Relaxed structures from a DFT study of the etch step (*NH)(*O)2SiF + HF(g) → (*O)2SiF2···*NH2 (HF adding across the Si-N back bond; NH in place of one of the site's O neighbours) on α-cristobalite SiO2(101) with 4.9 single silanols per nm²

They can include metastable forms and reference structures, such as a clean host or a free molecule. Learned potentials proposed many of the starting structures, and made any amorphous part.

A slab (F2H17NO62Si32), relaxed in r2SCAN+rVV10 with the first 40 atoms held:
114
Lattice="12.8567 0 0 -2.0524 12.6918 0 0 0 22.5" pbc="T T F"
H 7.08 2.814 6
H 3.353 5.987 6
H -0.375 9.16 6
H 8.755 12.333 6
H 1.73 0.184 6.474
H 10.859 3.357 6.474
H 7.132 6.53 6.474
H 3.405 9.703 6.474
O 5.86 1.102 7.332
O 2.133 4.275 7.332
O 11.262 7.448 7.332
O 7.535 10.621 7.332
Si 6.589 2.542 7.355
Si 2.862 5.715 7.355
Si -0.866 8.888 7.355
Si 8.264 12.061 7.355
Si 2.254 0.295 7.843
O 9.267 0.518 7.774
Si 11.383 3.467 7.843
O 5.539 3.691 7.774
Si 7.656 6.64 7.843
O 1.812 6.864 7.774
Si 3.929 9.813 7.843
O 10.941 10.037 7.774
O 0 2.816 7.898
O 9.129 5.989 7.898
O 5.402 9.162 7.898
O 1.675 12.335 7.898
Si 5.232 0.017 8.345
O 2.383 1.84 8.29
Si 1.505 3.19 8.345
O 11.512 5.013 8.29
Si 10.634 6.363 8.345
O 7.785 8.186 8.29
Si 6.907 9.536 8.345
O 4.058 11.358 8.29
O 7.806 2.577 8.414
O 4.078 5.75 8.414
O 0.351 8.923 8.414
O 9.481 12.096 8.414
Si 10.779 11.237 8.849
Si 9.101 1.717 8.851
O 10.407 2.669 8.868
Si 5.374 4.89 8.85
O 6.68 5.843 8.864
Si 1.652 8.065 8.851
O 2.953 9.024 8.863
O -0.774 12.191 8.864
O 5.266 0.655 9.825
O 1.532 3.855 9.814
O 10.684 7.005 9.823
O 6.929 10.176 9.828
O 5.156 4.297 10.335
O 10.569 10.658 10.341
O 8.898 1.131 10.354
O 1.476 7.496 10.351
Si 4.639 0.412 11.285
O 0.217 2.168 11.288
Si 0.938 3.617 11.292
O 9.245 5.39 11.288
Si 10.064 6.782 11.29
O 5.605 8.469 11.305
Si 6.328 9.909 11.298
O 1.807 11.689 11.287
O 9.063 8.003 11.625
O 3.627 1.607 11.651
O -0.107 4.789 11.664
O 5.273 11.086 11.66
Si 9.508 1.367 11.834
Si 5.728 4.469 11.84
Si -1.724 10.849 11.847
O 7.203 3.816 11.934
Si 2.017 7.683 11.867
O 10.977 0.729 12.004
O 3.489 7.052 12.037
O -0.262 10.18 11.982
O 9.622 2.939 12.173
O 5.873 6.026 12.233
O -1.555 12.41 12.22
Si 8.708 4.269 12.315
O 2.133 9.246 12.272
Si 1.256 10.596 12.346
O 5.848 0.438 12.371
Si 12.513 1.091 12.358
O 2.143 3.666 12.367
O 11.233 6.779 12.402
Si 5.027 7.395 12.383
O 7.518 9.998 12.392
Si 3.415 2.76 12.774
O 4.733 3.692 12.849
Si -0.292 5.938 12.802
O 0.985 6.923 12.844
Si 8.827 9.122 12.77
Si 5.076 12.243 12.764
O 10.106 10.111 12.858
N 8.505 0.558 13.004
H 9.119 0.108 13.683
O 8.85 4.902 13.809
O 1.397 11.304 13.808
O 12.582 1.683 13.864
O 5.133 7.991 13.882
H 7.999 1.784 14.062
H 0.596 1.872 14.233
O 3.022 2.083 14.198
H 6.012 8.142 14.247
O 8.474 8.423 14.194
F 4.824 11.568 14.171
O -0.434 5.317 14.285
H 3.454 1.256 14.433
H 8.906 7.589 14.404
H 8.515 4.294 14.485
H 11.672 4.741 14.452
H 1.569 10.739 14.564
F 7.79 2.479 14.699

A slab (F2H17NO62Si32), relaxed in r2SCAN+rVV10 with the first 40 atoms held:
114
Lattice="12.8567 0 0 -2.0524 12.6918 0 0 0 22.5" pbc="T T F"
H 7.08 2.814 6
H 3.353 5.987 6
H -0.375 9.16 6
H 8.755 12.333 6
H 1.73 0.184 6.474
H 10.859 3.357 6.474
H 7.132 6.53 6.474
H 3.405 9.703 6.474
O 5.86 1.102 7.332
O 2.133 4.275 7.332
O 11.262 7.448 7.332
O 7.535 10.621 7.332
Si 6.589 2.542 7.355
Si 2.862 5.715 7.355
Si -0.866 8.888 7.355
Si 8.264 12.061 7.355
Si 2.254 0.295 7.843
O 9.267 0.518 7.774
Si 11.383 3.467 7.843
O 5.539 3.691 7.774
Si 7.656 6.64 7.843
O 1.812 6.864 7.774
Si 3.929 9.813 7.843
O 10.941 10.037 7.774
O 0 2.816 7.898
O 9.129 5.989 7.898
O 5.402 9.162 7.898
O 1.675 12.335 7.898
Si 5.232 0.017 8.345
O 2.383 1.84 8.29
Si 1.505 3.19 8.345
O 11.512 5.013 8.29
Si 10.634 6.363 8.345
O 7.785 8.186 8.29
Si 6.907 9.536 8.345
O 4.058 11.358 8.29
O 7.806 2.577 8.414
O 4.078 5.75 8.414
O 0.351 8.923 8.414
O 9.481 12.096 8.414
Si 5.379 4.893 8.849
Si 9.103 1.718 8.857
O 10.409 2.67 8.865
O 6.679 5.85 8.861
Si 1.649 8.064 8.851
O 2.952 9.021 8.864
Si 10.778 11.236 8.851
O -0.775 12.191 8.864
O 5.224 0.642 9.834
O 1.546 3.842 9.819
O 10.681 7.036 9.807
O 6.925 10.173 9.827
O 5.211 4.303 10.341
O 1.45 7.476 10.341
O 10.559 10.659 10.342
O 8.909 1.161 10.373
O 0.15 2.158 11.241
O 9.207 5.396 11.193
Si 10.012 6.798 11.248
Si 4.57 0.411 11.289
Si 0.901 3.592 11.271
O 5.492 8.528 11.287
Si 6.28 9.936 11.284
O 1.722 11.695 11.299
O -0.14 4.779 11.608
O 9.002 8.007 11.59
O 5.263 11.153 11.611
O 3.591 1.639 11.654
Si 9.467 1.417 11.875
Si 5.723 4.532 11.862
Si 1.961 7.668 11.866
Si 11.08 10.848 11.864
O -0.318 10.186 12.037
O 10.93 0.779 12.113
O 7.198 3.911 12.083
O 3.43 7.038 12.063
O 9.62 2.996 12.189
O 5.846 6.1 12.211
O 2.084 9.235 12.243
O -1.615 12.411 12.236
Si 8.732 4.34 12.33
O 5.766 0.415 12.383
Si 12.489 1.11 12.366
O 2.056 3.624 12.4
O 11.174 6.787 12.372
Si 4.961 7.442 12.377
O 7.449 9.979 12.399
Si 1.208 10.586 12.371
Si -0.371 5.917 12.741
Si 5.036 12.272 12.746
Si 3.395 2.797 12.778
O 4.674 3.776 12.824
O 0.914 6.894 12.831
Si 8.765 9.105 12.758
O 10.033 10.107 12.849
N 8.402 0.651 12.999
H 8.921 0.384 13.833
O -0.153 1.761 13.843
O 8.947 5.02 13.794
O 5.065 8.042 13.874
O 1.343 11.206 13.865
H 7.329 1.856 13.999
F 4.798 11.55 14.135
H 0.732 1.68 14.222
O 3.073 2.164 14.238
H 9.845 4.97 14.151
O -0.744 5.218 14.164
H 5.942 8.206 14.239
O 8.434 8.37 14.167
H 8.738 7.464 14.287
H -0.297 4.396 14.389
H 2.034 10.858 14.433
H 3.8 1.755 14.715
F 6.763 2.211 14.663

A slab (F2H17NO62Si32), relaxed in r2SCAN+rVV10 with the first 40 atoms held:
114
Lattice="12.8567 0 0 -2.0524 12.6918 0 0 0 22.5" pbc="T T F"
H 7.08 2.814 6
H 3.353 5.987 6
H -0.375 9.16 6
H 8.755 12.333 6
H 1.73 0.184 6.474
H 10.859 3.357 6.474
H 7.132 6.53 6.474
H 3.405 9.703 6.474
O 5.86 1.102 7.332
O 2.133 4.275 7.332
O 11.262 7.448 7.332
O 7.535 10.621 7.332
Si 6.589 2.542 7.355
Si 2.862 5.715 7.355
Si -0.866 8.888 7.355
Si 8.264 12.061 7.355
Si 2.254 0.295 7.843
O 9.267 0.518 7.774
Si 11.383 3.467 7.843
O 5.539 3.691 7.774
Si 7.656 6.64 7.843
O 1.812 6.864 7.774
Si 3.929 9.813 7.843
O 10.941 10.037 7.774
O 0 2.816 7.898
O 9.129 5.989 7.898
O 5.402 9.162 7.898
O 1.675 12.335 7.898
Si 5.232 0.017 8.345
O 2.383 1.84 8.29
Si 1.505 3.19 8.345
O 11.512 5.013 8.29
Si 10.634 6.363 8.345
O 7.785 8.186 8.29
Si 6.907 9.536 8.345
O 4.058 11.358 8.29
O 7.806 2.577 8.414
O 4.078 5.75 8.414
O 0.351 8.923 8.414
O 9.481 12.096 8.414
Si 5.376 4.893 8.848
Si 1.649 8.063 8.848
Si 10.781 11.237 8.847
Si 9.102 1.718 8.855
O 10.408 2.669 8.867
O 6.68 5.847 8.863
O 2.952 9.021 8.863
O -0.775 12.193 8.864
O 5.243 0.651 9.829
O 1.527 3.846 9.819
O 10.682 7.017 9.817
O 6.942 10.16 9.836
O 5.177 4.313 10.339
O 1.455 7.469 10.334
O 10.584 10.651 10.339
O 8.897 1.15 10.365
O 9.222 5.392 11.245
Si 4.6 0.404 11.286
O 0.162 2.181 11.281
Si 0.914 3.613 11.292
Si 10.048 6.783 11.275
O 5.544 8.469 11.273
Si 6.308 9.889 11.291
O 1.759 11.686 11.276
O 9.04 8.002 11.614
O 5.281 11.089 11.641
O 3.618 1.618 11.667
O -0.115 4.802 11.657
Si 5.734 4.493 11.848
Si 1.998 7.665 11.846
Si -1.722 10.865 11.845
Si 9.485 1.381 11.858
O 10.948 0.729 12.041
O 7.208 3.848 11.978
O 3.461 7.005 12.013
O -0.273 10.187 12.033
O 9.633 2.956 12.196
O 5.881 6.054 12.25
O 2.149 9.235 12.202
O -1.567 12.428 12.201
Si 8.726 4.285 12.319
O 5.804 0.389 12.372
Si 12.489 1.099 12.363
O 2.103 3.634 12.383
O 11.21 6.783 12.391
Si 4.984 7.397 12.361
O 7.465 9.909 12.426
Si 1.262 10.576 12.351
Si 3.412 2.781 12.784
O 4.712 3.735 12.835
Si -0.314 5.945 12.797
O 0.961 6.936 12.84
Si 8.835 9.119 12.763
O 10.084 10.137 12.845
Si 5.062 12.235 12.75
N 8.441 0.598 12.994
H 8.979 0.316 13.81
O 8.957 4.839 13.83
O -0.271 1.678 13.871
O 5.04 8.021 13.854
O 1.41 11.18 13.851
H 7.433 1.818 14
H 8.519 5.654 14.091
H 0.603 1.847 14.242
O 3.063 2.153 14.238
H 5.894 8.223 14.247
O 8.603 8.393 14.207
F 4.809 11.534 14.15
O -0.476 5.329 14.28
H 2.146 10.866 14.381
H 11.592 4.807 14.451
F 6.878 2.228 14.642
H 3.745 1.649 14.69
H 9.328 8.418 14.834

A slab (F2H17NO62Si32), relaxed in r2SCAN+rVV10 with the first 40 atoms held:
114
Lattice="12.8567 0 0 -2.0524 12.6918 0 0 0 22.5" pbc="T T F"
H 7.08 2.814 6
H 3.353 5.987 6
H -0.375 9.16 6
H 8.755 12.333 6
H 1.73 0.184 6.474
H 10.859 3.357 6.474
H 7.132 6.53 6.474
H 3.405 9.703 6.474
O 5.86 1.102 7.332
O 2.133 4.275 7.332
O 11.262 7.448 7.332
O 7.535 10.621 7.332
Si 6.589 2.542 7.355
Si 2.862 5.715 7.355
Si -0.866 8.888 7.355
Si 8.264 12.061 7.355
Si 2.254 0.295 7.843
O 9.267 0.518 7.774
Si 11.383 3.467 7.843
O 5.539 3.691 7.774
Si 7.656 6.64 7.843
O 1.812 6.864 7.774
Si 3.929 9.813 7.843
O 10.941 10.037 7.774
O 0 2.816 7.898
O 9.129 5.989 7.898
O 5.402 9.162 7.898
O 1.675 12.335 7.898
Si 5.232 0.017 8.345
O 2.383 1.84 8.29
Si 1.505 3.19 8.345
O 11.512 5.013 8.29
Si 10.634 6.363 8.345
O 7.785 8.186 8.29
Si 6.907 9.536 8.345
O 4.058 11.358 8.29
O 7.806 2.577 8.414
O 4.078 5.75 8.414
O 0.351 8.923 8.414
O 9.481 12.096 8.414
Si 5.379 4.893 8.847
Si 9.104 1.715 8.856
O 10.407 2.673 8.864
O 6.679 5.849 8.864
Si 1.649 8.064 8.851
O 2.952 9.02 8.864
Si 10.778 11.237 8.852
O -0.775 12.193 8.863
O 5.227 0.646 9.831
O 1.551 3.864 9.808
O 10.675 7.035 9.809
O 6.908 10.175 9.828
O 5.212 4.296 10.344
O 1.455 7.472 10.342
O 10.569 10.665 10.347
O 8.919 1.138 10.358
O 9.204 5.412 11.217
Si 4.552 0.408 11.275
O 0.204 2.177 11.257
Si 0.926 3.622 11.268
Si 10.011 6.814 11.255
O 5.474 8.558 11.313
Si 6.267 9.969 11.292
O 1.694 11.698 11.265
O 3.569 1.647 11.618
O -0.121 4.798 11.618
O 9.009 8.027 11.6
O 5.271 11.2 11.626
Si 9.476 1.406 11.86
Si 5.744 4.537 11.85
Si 1.959 7.685 11.867
Si 11.085 10.862 11.87
O 10.959 0.79 12.046
O 7.212 3.927 12.117
O 3.424 7.049 12.083
O -0.323 10.185 12.063
O 9.646 2.993 12.155
O 5.82 6.1 12.208
O 2.091 9.255 12.216
O -1.593 12.425 12.236
Si 8.762 4.328 12.339
O 5.711 0.408 12.397
Si 12.501 1.121 12.355
O 2.114 3.692 12.37
O 11.175 6.799 12.378
Si 4.954 7.458 12.39
O 7.445 9.994 12.396
Si 1.206 10.599 12.362
Si -0.366 5.937 12.747
Si 3.393 2.788 12.754
O 4.751 3.699 12.846
O 0.911 6.923 12.839
Si 8.761 9.133 12.761
Si 5.031 12.329 12.758
O 10.03 10.131 12.854
N 8.397 0.68 12.956
O -0.17 1.771 13.838
O 8.983 4.961 13.823
H 8.545 0.952 13.922
O 5.08 8.025 13.898
O 1.344 11.213 13.856
H 5.762 2.828 14.112
H 9.894 4.95 14.15
H 0.696 1.652 14.246
O 3.058 2.166 14.212
O -0.744 5.234 14.168
H 5.96 8.226 14.237
O 8.412 8.411 14.173
F 4.758 11.62 14.152
H 2.182 11.098 14.312
H -0.296 4.413 14.396
H 8.822 7.564 14.37
H 3.784 1.764 14.703
F 5.945 2.212 14.796

A slab (F2H17NO62Si32), relaxed in r2SCAN+rVV10 with the first 40 atoms held:
114
Lattice="12.8567 0 0 -2.0524 12.6918 0 0 0 22.5" pbc="T T F"
H 7.08 2.814 6
H 3.353 5.987 6
H -0.375 9.16 6
H 8.755 12.333 6
H 1.73 0.184 6.474
H 10.859 3.357 6.474
H 7.132 6.53 6.474
H 3.405 9.703 6.474
O 5.86 1.102 7.332
O 2.133 4.275 7.332
O 11.262 7.448 7.332
O 7.535 10.621 7.332
Si 6.589 2.542 7.355
Si 2.862 5.715 7.355
Si -0.866 8.888 7.355
Si 8.264 12.061 7.355
Si 2.254 0.295 7.843
O 9.267 0.518 7.774
Si 11.383 3.467 7.843
O 5.539 3.691 7.774
Si 7.656 6.64 7.843
O 1.812 6.864 7.774
Si 3.929 9.813 7.843
O 10.941 10.037 7.774
O 0 2.816 7.898
O 9.129 5.989 7.898
O 5.402 9.162 7.898
O 1.675 12.335 7.898
Si 5.232 0.017 8.345
O 2.383 1.84 8.29
Si 1.505 3.19 8.345
O 11.512 5.013 8.29
Si 10.634 6.363 8.345
O 7.785 8.186 8.29
Si 6.907 9.536 8.345
O 4.058 11.358 8.29
O 7.806 2.577 8.414
O 4.078 5.75 8.414
O 0.351 8.923 8.414
O 9.481 12.096 8.414
Si 9.106 1.725 8.835
Si 1.645 8.063 8.849
O 10.409 2.673 8.865
Si 5.378 4.895 8.85
O 6.68 5.848 8.861
O 2.952 9.016 8.863
Si 10.774 11.235 8.855
O -0.774 12.187 8.864
O 5.288 0.617 9.85
O 1.501 3.805 9.836
O 10.727 7.017 9.808
O 6.958 10.148 9.841
O 8.9 1.167 10.34
O 1.418 7.466 10.328
O 5.194 4.334 10.353
O 10.52 10.682 10.351
O 9.113 5.487 11.187
Si 10.042 6.815 11.24
O 1.77 11.658 11.249
Si 4.614 0.374 11.299
O 0.057 2.159 11.308
Si 0.858 3.571 11.297
O 5.431 8.643 11.342
Si 6.351 9.982 11.324
O 9.087 8.07 11.534
O 3.618 1.61 11.604
O -0.162 4.769 11.644
O 5.592 11.355 11.688
Si 9.424 1.502 11.818
Si 5.673 4.561 11.883
Si 1.925 7.66 11.852
Si 11.052 10.873 11.87
O 3.414 7.06 12.003
O -0.335 10.246 11.983
O 9.61 3.081 12.096
O 7.156 3.927 12.106
O 10.801 0.76 12.171
Si 8.698 4.402 12.305
O 5.8 6.133 12.254
O 2.001 9.215 12.254
Si 1.191 10.603 12.343
O -1.712 12.434 12.268
Si 12.371 1.115 12.426
O 2.051 3.576 12.388
O 11.162 6.736 12.393
Si 4.923 7.493 12.376
O 5.718 0.37 12.493
O 7.488 9.883 12.467
Si 3.381 2.732 12.752
O 4.642 3.755 12.832
Si -0.363 5.898 12.797
O 0.923 6.87 12.834
Si 8.836 9.064 12.778
N 8.153 0.992 12.939
H 7.464 1.748 12.932
O 10.072 10.094 12.895
Si 4.868 12.046 12.967
F 3.893 10.741 13.329
O 9.008 4.947 13.802
O 1.24 11.276 13.829
H 8.549 1.003 13.879
O 12.48 1.734 13.914
O 5.111 8.033 13.898
H 8.843 5.877 14.012
O 8.642 8.175 14.132
H 4.702 8.889 14.075
H 3.26 1.064 14.236
H 0.484 2.009 14.249
O 3.109 2.014 14.182
O -0.529 5.261 14.269
H 2.088 11.137 14.265
H 11.481 4.848 14.465
F 5.406 11.994 14.49
H 7.787 8.273 14.564

A slab (F2H17NO62Si32), relaxed in r2SCAN+rVV10 with the first 40 atoms held:
114
Lattice="12.8567 0 0 -2.0524 12.6918 0 0 0 22.5" pbc="T T F"
H 7.08 2.814 6
H 3.353 5.987 6
H -0.375 9.16 6
H 8.755 12.333 6
H 1.73 0.184 6.474
H 10.859 3.357 6.474
H 7.132 6.53 6.474
H 3.405 9.703 6.474
O 5.86 1.102 7.332
O 2.133 4.275 7.332
O 11.262 7.448 7.332
O 7.535 10.621 7.332
Si 6.589 2.542 7.355
Si 2.862 5.715 7.355
Si -0.866 8.888 7.355
Si 8.264 12.061 7.355
Si 2.254 0.295 7.843
O 9.267 0.518 7.774
Si 11.383 3.467 7.843
O 5.539 3.691 7.774
Si 7.656 6.64 7.843
O 1.812 6.864 7.774
Si 3.929 9.813 7.843
O 10.941 10.037 7.774
O 0 2.816 7.898
O 9.129 5.989 7.898
O 5.402 9.162 7.898
O 1.675 12.335 7.898
Si 5.232 0.017 8.345
O 2.383 1.84 8.29
Si 1.505 3.19 8.345
O 11.512 5.013 8.29
Si 10.634 6.363 8.345
O 7.785 8.186 8.29
Si 6.907 9.536 8.345
O 4.058 11.358 8.29
O 7.806 2.577 8.414
O 4.078 5.75 8.414
O 0.351 8.923 8.414
O 9.481 12.096 8.414
Si 9.107 1.723 8.836
Si 5.379 4.892 8.849
O 10.408 2.676 8.863
O 6.678 5.849 8.86
Si 1.647 8.061 8.856
O 2.951 9.018 8.863
Si 10.774 11.237 8.854
O -0.774 12.188 8.864
O 5.264 0.634 9.841
O 1.525 3.83 9.822
O 10.699 7.036 9.804
O 6.925 10.147 9.843
O 8.928 1.152 10.341
O 5.217 4.291 10.34
O 1.447 7.461 10.342
O 10.511 10.698 10.352
O 0.044 2.19 11.248
O 9.07 5.523 11.174
Si 9.986 6.857 11.228
Si 4.587 0.432 11.294
Si 0.844 3.601 11.258
Si 6.318 10.027 11.336
O 1.745 11.715 11.294
O 5.406 8.688 11.411
O 9.042 8.112 11.543
O 3.582 1.671 11.574
O -0.19 4.797 11.571
O 5.556 11.407 11.672
Si 9.428 1.534 11.817
Si 5.665 4.579 11.87
Si 1.904 7.681 11.884
Si 11.037 10.907 11.87
O 9.611 3.126 12.012
O -0.353 10.283 11.991
O 5.78 6.16 12.144
O 3.386 7.098 12.121
O 10.818 0.839 12.231
O 7.145 3.966 12.177
Si 8.692 4.428 12.298
O 1.949 9.238 12.253
O -1.711 12.473 12.255
Si 12.399 1.166 12.405
O 2.006 3.633 12.384
O 11.117 6.777 12.38
Si 4.917 7.512 12.424
Si 1.171 10.638 12.371
O 5.713 0.488 12.465
O 7.477 9.968 12.46
Si 3.345 2.786 12.726
Si -0.421 5.907 12.728
O 4.608 3.799 12.822
O 0.865 6.872 12.833
Si 8.802 9.122 12.785
N 8.176 1.028 12.948
O 10.046 10.147 12.894
Si 4.802 12.092 12.94
H 7.498 1.791 12.996
F 3.776 10.845 13.239
O 8.988 5.01 13.788
H 8.587 0.969 13.878
O -0.202 1.849 13.861
O 1.196 11.277 13.871
O 5.07 7.958 13.968
O 3.01 2.056 14.145
H 9.917 4.998 14.071
O -0.814 5.17 14.13
H 0.707 1.807 14.19
O 8.516 8.318 14.164
H 3.351 1.166 14.279
H -0.401 4.321 14.323
H 8.846 7.419 14.262
H 5.944 8.196 14.292
H 2.035 11.112 14.316
F 5.3 12.052 14.472

A slab (F2H17NO62Si32), relaxed in r2SCAN+rVV10 with the first 40 atoms held:
114
Lattice="12.8567 0 0 -2.0524 12.6918 0 0 0 22.5" pbc="T T F"
H 7.08 2.814 6
H 3.353 5.987 6
H -0.375 9.16 6
H 8.755 12.333 6
H 1.73 0.184 6.474
H 10.859 3.357 6.474
H 7.132 6.53 6.474
H 3.405 9.703 6.474
O 5.86 1.102 7.332
O 2.133 4.275 7.332
O 11.262 7.448 7.332
O 7.535 10.621 7.332
Si 6.589 2.542 7.355
Si 2.862 5.715 7.355
Si -0.866 8.888 7.355
Si 8.264 12.061 7.355
Si 2.254 0.295 7.843
O 9.267 0.518 7.774
Si 11.383 3.467 7.843
O 5.539 3.691 7.774
Si 7.656 6.64 7.843
O 1.812 6.864 7.774
Si 3.929 9.813 7.843
O 10.941 10.037 7.774
O 0 2.816 7.898
O 9.129 5.989 7.898
O 5.402 9.162 7.898
O 1.675 12.335 7.898
Si 5.232 0.017 8.345
O 2.383 1.84 8.29
Si 1.505 3.19 8.345
O 11.512 5.013 8.29
Si 10.634 6.363 8.345
O 7.785 8.186 8.29
Si 6.907 9.536 8.345
O 4.058 11.358 8.29
O 7.806 2.577 8.414
O 4.078 5.75 8.414
O 0.351 8.923 8.414
O 9.481 12.096 8.414
Si 9.106 1.725 8.837
Si 5.374 4.892 8.845
O 10.409 2.675 8.864
O 6.68 5.842 8.864
Si 1.649 8.062 8.855
O 2.951 9.02 8.862
Si 10.775 11.238 8.854
O -0.774 12.187 8.864
O 5.283 0.637 9.838
O 1.524 3.829 9.822
O 10.715 7.001 9.821
O 6.938 10.137 9.848
O 5.16 4.281 10.324
O 1.46 7.459 10.337
O 8.916 1.179 10.35
O 10.511 10.708 10.355
O 0.052 2.168 11.23
O 9.094 5.494 11.208
Si 4.608 0.405 11.286
Si 0.851 3.581 11.261
Si 10.036 6.814 11.263
Si 6.347 9.986 11.344
O 1.776 11.683 11.257
O 5.453 8.634 11.405
O 3.588 1.627 11.575
O -0.183 4.767 11.6
O 9.102 8.081 11.57
O 5.574 11.355 11.696
Si 9.422 1.523 11.832
Si 5.634 4.528 11.847
Si 1.923 7.675 11.878
Si 11.053 10.909 11.869
O -0.337 10.283 11.967
O 9.586 3.108 12.117
O 7.113 3.871 12.072
O 3.407 7.086 12.108
O 10.818 0.821 12.204
O 5.787 6.1 12.158
Si 8.629 4.404 12.288
O 1.969 9.232 12.252
Si 1.189 10.63 12.347
O -1.7 12.472 12.272
Si 12.395 1.159 12.392
O 2.017 3.586 12.38
O 11.148 6.707 12.426
Si 4.941 7.469 12.42
O 5.728 0.446 12.461
O 7.505 9.919 12.469
Si 3.344 2.733 12.733
O 4.608 3.749 12.828
Si -0.363 5.867 12.783
O 0.885 6.883 12.824
Si 8.846 9.1 12.799
O 10.072 10.147 12.899
N 8.183 0.974 12.957
H 7.494 1.726 13.014
Si 4.809 12.047 12.951
F 3.784 10.805 13.255
O -0.256 1.866 13.846
O 8.806 5.102 13.751
O 1.208 11.304 13.835
H 8.601 0.907 13.884
O 5.103 7.919 13.963
O 3.029 1.99 14.147
H 3.262 1.056 14.215
H 0.647 1.888 14.19
H -0.632 4.198 14.239
O -0.511 5.153 14.223
O 8.581 8.305 14.187
H 9.017 7.454 14.301
H 5.976 8.178 14.273
H 2.037 11.129 14.294
H 8.38 4.708 14.515
F 5.289 12.026 14.492

A slab (F2H17NO62Si32), relaxed in r2SCAN+rVV10 with the first 40 atoms held:
114
Lattice="12.8567 0 0 -2.0524 12.6918 0 0 0 22.5" pbc="T T F"
H 7.08 2.814 6
H 3.353 5.987 6
H -0.375 9.16 6
H 8.755 12.333 6
H 1.73 0.184 6.474
H 10.859 3.357 6.474
H 7.132 6.53 6.474
H 3.405 9.703 6.474
O 5.86 1.102 7.332
O 2.133 4.275 7.332
O 11.262 7.448 7.332
O 7.535 10.621 7.332
Si 6.589 2.542 7.355
Si 2.862 5.715 7.355
Si -0.866 8.888 7.355
Si 8.264 12.061 7.355
Si 2.254 0.294 7.843
O 9.266 0.518 7.774
Si 11.383 3.467 7.843
O 5.539 3.691 7.774
Si 7.656 6.64 7.843
O 1.812 6.864 7.774
Si 3.929 9.813 7.843
O 10.942 10.037 7.774
O 0 2.816 7.898
O 9.129 5.989 7.898
O 5.402 9.162 7.898
O 1.675 12.335 7.898
Si 5.232 0.017 8.345
O 2.383 1.84 8.29
Si 1.505 3.19 8.345
O 11.512 5.013 8.29
Si 10.634 6.363 8.345
O 7.785 8.186 8.29
Si 6.907 9.536 8.345
O 4.058 11.358 8.29
O 7.806 2.577 8.414
O 4.078 5.75 8.414
O 0.351 8.923 8.414
O 9.48 12.096 8.414
Si 9.108 1.722 8.835
O 10.408 2.674 8.863
Si 5.378 4.895 8.852
O 6.679 5.849 8.862
Si 1.645 8.062 8.852
O 2.952 9.015 8.865
Si 10.776 11.238 8.852
O -0.774 12.189 8.864
O 1.533 3.831 9.821
O 10.68 7.025 9.811
O 6.95 10.144 9.843
O 5.28 0.617 9.851
O 8.931 1.128 10.33
O 1.403 7.469 10.332
O 10.53 10.693 10.349
O 5.201 4.324 10.353
O 0.046 2.179 11.228
O 9.088 5.523 11.236
Si 4.612 0.38 11.303
Si 0.856 3.584 11.257
Si 10.006 6.855 11.26
Si 6.343 9.99 11.329
O 1.779 11.657 11.273
O 5.412 8.658 11.356
O 3.608 1.613 11.602
O -0.171 4.777 11.589
O 9.075 8.116 11.591
O 5.58 11.37 11.678
Si 9.444 1.512 11.801
Si 5.666 4.563 11.887
Si 1.908 7.65 11.859
Si 11.063 10.909 11.862
O 9.614 3.102 11.989
O 3.398 7.052 11.999
O -0.335 10.261 11.994
O 7.144 3.93 12.141
O 10.832 0.812 12.213
O 5.78 6.136 12.241
O -1.667 12.478 12.229
Si 8.69 4.395 12.317
O 1.982 9.201 12.274
Si 12.413 1.153 12.386
O 2.024 3.588 12.375
O 11.165 6.772 12.38
Si 4.905 7.496 12.377
Si 1.192 10.601 12.363
O 5.719 0.395 12.496
O 7.47 9.905 12.477
Si 3.357 2.744 12.736
Si -0.395 5.888 12.748
O 4.62 3.757 12.828
O 0.906 6.84 12.838
Si 8.842 9.137 12.83
N 8.179 1.007 12.929
H 7.492 1.765 12.933
O 10.059 10.193 12.893
Si 4.864 12.06 12.96
F 3.892 10.753 13.322
O -0.197 1.834 13.844
O 8.901 4.884 13.842
H 8.576 1.002 13.867
O 5.084 8.005 13.907
O 1.246 11.26 13.853
H 9.797 5.1 14.135
H 4.736 8.885 14.093
H 0.711 1.793 14.178
O 3.012 2.032 14.161
O -0.772 5.167 14.156
H 3.362 1.148 14.313
H -0.41 4.292 14.33
O 8.766 8.405 14.264
H 2.096 11.115 14.284
H 7.965 7.919 14.48
F 5.375 12.039 14.491
